Relaxed structures from a DFT study of these cases:
- (2,4-dimethylpentadienyl)(ethylcyclopentadienyl)ruthenium adsorbed on Cu2O(100) with 5.6 bridging OH per nm² (a model of copper's native oxide)
- the reaction O-H* + Ru(EtCp)(dmpd) → O-Ru(EtCp)* + Hdmpd (Ru(EtCp)(dmpd) = (2,4-dimethylpentadienyl)(ethylcyclopentadienyl)ruthenium) on Cu2O(100) with 5.6 bridging OH per nm² (a model of copper's native oxide)
- the reaction Ru(EtCp)(dmpd) → C14H19Ru* + H* (by C-H scission; Ru(EtCp)(dmpd) = (2,4-dimethylpentadienyl)(ethylcyclopentadienyl)ruthenium) on Cu2O(100) with 5.6 bridging OH per nm² (a model of copper's native oxide)
- the reaction O-H* + Ru(EtCp)(dmpd) → O-Ru(dmpd)* + EtCpH (Ru(EtCp)(dmpd) = (2,4-dimethylpentadienyl)(ethylcyclopentadienyl)ruthenium) on Cu2O(100) with 5.6 bridging OH per nm² (a model of copper's native oxide)

They can include metastable forms and reference structures, such as a clean host or a free molecule. Learned potentials proposed many of the starting structures, and made any amorphous part.

A slab (C7Cu64H26O40Ru), relaxed in r2SCAN+rVV10 with the first 56 atoms held:
138
Lattice="11.9648 0 0 0 11.9648 0 0 0 32.5" pbc="T T F"
H 2.984 0.804 6.008
H 8.967 0.816 6.012
H 5.975 3.802 6.002
H 11.955 3.81 6.005
H 2.991 6.791 6.003
H 8.97 6.787 6
H -0.001 9.783 6.015
H 5.982 9.79 6.003
O 5.976 2.989 6.521
O 11.957 2.994 6.521
O 2.989 5.976 6.522
O 8.971 5.975 6.521
O 5.98 8.975 6.521
O 11.962 8.967 6.53
O 2.984 11.954 6.526
O 8.966 11.963 6.525
Cu 1.565 0.014 7.71
Cu 4.402 0.014 7.711
Cu 7.549 0.019 7.712
Cu 10.384 0.017 7.71
Cu 1.411 3.013 7.706
Cu 4.558 3.011 7.706
Cu 7.394 3.013 7.707
Cu 10.54 3.014 7.707
Cu 1.57 6.001 7.706
Cu 4.406 5.999 7.708
Cu 7.552 5.999 7.706
Cu 10.388 6.001 7.708
Cu 1.416 8.988 7.714
Cu 4.563 8.997 7.706
Cu 7.397 8.995 7.708
Cu 10.542 8.988 7.713
O 5.975 0.001 8.656
O 2.984 2.988 8.651
O 8.967 2.99 8.653
O 5.98 5.982 8.652
O 11.962 5.983 8.652
O 2.992 8.972 8.655
O 8.968 8.971 8.656
O 11.957 11.963 8.655
Cu 2.983 1.487 9.714
Cu 5.978 1.505 9.71
Cu 8.969 1.488 9.714
Cu 11.958 1.503 9.708
Cu 2.985 4.491 9.708
Cu 5.98 4.481 9.716
Cu 8.97 4.493 9.71
Cu 11.96 4.482 9.714
Cu 2.989 7.469 9.715
Cu 5.978 7.486 9.708
Cu 8.969 7.469 9.718
Cu 11.961 7.485 9.71
Cu 2.986 10.476 9.71
Cu 5.977 10.464 9.718
Cu 8.969 10.476 9.71
Cu 11.958 10.46 9.715
O 6.021 2.991 10.786
O 11.928 2.991 10.789
O 2.999 5.978 10.79
O 8.959 5.977 10.797
O 0.045 8.97 10.785
O 5.953 8.971 10.792
O 2.995 11.959 10.791
O 8.938 11.962 10.79
Cu 1.482 0.033 11.828
Cu 10.443 0.025 11.844
Cu 1.481 2.978 11.825
Cu 4.525 2.973 11.843
Cu 1.496 5.957 11.846
Cu 1.551 8.969 11.842
Cu 7.469 8.963 11.834
Cu 10.497 8.969 11.832
Cu 7.489 2.99 11.89
Cu 10.453 2.993 11.89
Cu 4.476 5.987 11.879
Cu 7.469 5.979 11.88
Cu 10.462 5.969 11.864
Cu 4.511 8.97 11.935
Cu 4.474 11.951 11.876
Cu 7.457 11.955 11.882
O 11.954 0.086 12.89
O 3.005 2.939 12.859
O 0.007 5.945 12.92
O 5.965 5.992 12.947
O 8.984 8.967 12.874
O 8.969 2.986 12.979
O 3.004 8.978 12.988
O 5.957 11.942 12.952
Cu 2.878 1.394 13.834
Cu 2.916 4.482 13.837
Cu 0.019 7.553 13.831
Cu 9.051 10.529 13.846
Cu 11.916 10.455 13.805
Cu 9.018 1.4 13.904
Cu 5.998 1.552 13.889
Cu 11.951 1.628 13.885
Cu 0.024 4.39 13.898
Cu 5.985 4.412 13.881
Cu 9.016 4.575 13.897
Cu 9.052 7.409 13.85
Cu 6.143 7.558 13.886
Cu 6.154 10.382 13.891
Cu 2.883 7.439 13.993
Cu 2.811 10.497 13.987
O 11.823 9.014 14.873
O 5.953 2.982 15.05
O 2.927 5.885 15.009
O 2.672 0.025 15.053
O 11.937 3.004 15.126
O 9.038 6.009 15.062
O 6.268 8.971 15.075
O 9.043 11.926 15.065
H 7.141 8.965 15.491
H 0.801 2.97 15.619
H 6.748 2.991 15.597
H 2.139 5.929 15.565
H 9.868 6.001 15.556
H 9.878 11.921 15.551
H 3.394 0.023 15.694
Ru 1.577 8.992 15.911
H 4.36 8.287 16.246
H 4.692 10.582 16.609
H 11.789 7.075 16.829
C 3.417 8.243 16.785
H 3.228 7.272 17.22
C 0.753 7.533 17.172
H 10.522 9.102 17.161
C 3.059 9.452 17.436
C 4.041 10.592 17.488
H 1.461 6.821 17.586
H 3.552 11.564 17.595
C 0.594 8.84 17.742
C 1.738 9.684 17.924
C 11.19 9.418 17.965
H 11.212 10.509 17.989
H 1.523 10.703 18.24
H 4.695 10.467 18.356
H 10.774 9.062 18.912

A slab (C14Cu64H36O40Ru), relaxed in r2SCAN+rVV10 with the first 56 atoms held:
155
Lattice="11.9648 0 0 0 11.9648 0 0 0 32.5" pbc="T T F"
H 2.984 0.804 6.008
H 8.967 0.816 6.012
H 5.975 3.802 6.002
H 11.955 3.81 6.005
H 2.991 6.791 6.003
H 8.97 6.787 6
H -0.001 9.783 6.015
H 5.982 9.79 6.003
O 5.976 2.989 6.521
O 11.957 2.994 6.521
O 2.989 5.976 6.522
O 8.971 5.975 6.521
O 5.98 8.975 6.521
O 11.962 8.967 6.53
O 2.984 11.954 6.526
O 8.966 11.963 6.525
Cu 1.565 0.014 7.71
Cu 4.402 0.014 7.711
Cu 7.549 0.019 7.712
Cu 10.384 0.017 7.71
Cu 1.411 3.013 7.706
Cu 4.558 3.011 7.706
Cu 7.394 3.013 7.707
Cu 10.54 3.014 7.707
Cu 1.57 6.001 7.706
Cu 4.406 5.999 7.708
Cu 7.552 5.999 7.706
Cu 10.388 6.001 7.708
Cu 1.416 8.988 7.714
Cu 4.563 8.997 7.706
Cu 7.397 8.995 7.708
Cu 10.542 8.988 7.713
O 5.975 0.001 8.656
O 2.984 2.988 8.651
O 8.967 2.99 8.653
O 5.98 5.982 8.652
O 11.962 5.983 8.652
O 2.992 8.972 8.655
O 8.968 8.971 8.656
O 11.957 11.963 8.655
Cu 2.983 1.487 9.714
Cu 5.978 1.505 9.71
Cu 8.969 1.488 9.714
Cu 11.958 1.503 9.708
Cu 2.985 4.491 9.708
Cu 5.98 4.481 9.716
Cu 8.97 4.493 9.71
Cu 11.96 4.482 9.714
Cu 2.989 7.469 9.715
Cu 5.978 7.486 9.708
Cu 8.969 7.469 9.718
Cu 11.961 7.485 9.71
Cu 2.986 10.476 9.71
Cu 5.977 10.464 9.718
Cu 8.969 10.476 9.71
Cu 11.958 10.46 9.715
O 5.975 2.989 10.795
O 11.949 2.991 10.786
O 3.021 5.976 10.785
O 9.039 5.977 10.793
O 5.937 8.972 10.788
O 11.918 8.971 10.791
O 3.012 11.961 10.789
O 8.955 11.963 10.792
Cu 4.552 5.96 11.812
Cu 10.411 8.972 11.849
Cu 7.473 0.001 11.882
Cu 10.458 0.007 11.85
Cu 1.476 2.969 11.856
Cu 4.484 2.955 11.874
Cu 7.47 3.001 11.87
Cu 10.469 3 11.876
Cu 1.556 5.999 11.896
Cu 7.547 5.97 11.861
Cu 10.534 5.983 11.874
Cu 1.434 8.978 11.877
Cu 4.443 8.996 11.862
Cu 7.428 8.959 11.859
Cu 1.523 11.955 11.862
Cu 4.495 11.958 11.88
O 0.009 0.008 12.897
O 2.967 2.917 12.923
O 8.971 3.009 12.939
O 6.039 5.958 12.899
O 2.936 8.992 12.924
O 8.919 8.963 12.928
O 5.984 0.004 12.962
O 0.061 6.019 12.961
Cu 3.271 7.37 13.735
Cu 0.019 4.402 13.846
Cu 3.204 4.497 13.821
Cu 11.754 7.622 13.838
Cu 3.059 1.356 13.886
Cu 8.971 1.429 13.874
Cu 6.038 1.582 13.903
Cu 11.96 1.569 13.859
Cu 6.053 4.398 13.879
Cu 9.051 4.575 13.899
Cu 9 7.386 13.88
Cu 6.034 7.532 13.862
Cu 6.015 10.38 13.888
Cu 11.773 10.432 13.865
Cu 3.055 10.548 13.892
Cu 8.931 10.553 13.857
O 3.608 5.946 14.867
O 0.005 2.983 15.047
O 11.475 9.032 15.021
O 8.925 0.006 15.056
O 6.079 2.997 15.099
O 9.087 5.985 15.098
O 6.035 8.95 15.067
O 3.1 11.936 15.119
H 0.851 2.96 15.515
H 6.936 2.992 15.545
H 9.952 6.012 15.529
H 6.881 8.953 15.533
H 3.967 11.935 15.547
H 2.016 8.036 15.614
H 9.75 11.95 15.558
H 3.127 6.057 15.71
H 0.893 6.572 15.729
H 0.149 9.024 15.747
H 2.554 3.783 16.269
H 3.498 8.769 16.346
C 2.52 8.328 16.532
H 0.527 5.097 16.706
C 0.791 6.154 16.728
H 2.493 2.082 16.794
H 4.006 2.981 16.827
C 2.931 3.062 17.004
H 4.673 5.301 17.188
C 1.786 8.876 17.628
C 0.193 6.891 17.797
H 1.944 10.998 17.816
C 4.148 5.615 18.079
Ru 2.337 6.837 18.08
C 0.632 8.207 18.14
H 10.129 6.39 18.266
C 2.288 10.101 18.341
H 3.379 10.124 18.325
C 2.608 3.515 18.42
H 1.526 3.499 18.586
H 5.101 7.588 18.55
H 11.299 5.161 18.73
C 11.131 6.238 18.683
C 3.135 4.874 18.773
C 4.389 6.821 18.818
H 0.187 8.638 19.033
H 3.029 2.795 19.132
H 1.949 10.146 19.377
H 11.142 6.641 19.696
C 2.764 5.626 19.926
C 3.537 6.821 19.959
H 2.013 5.334 20.646
H 3.481 7.593 20.711
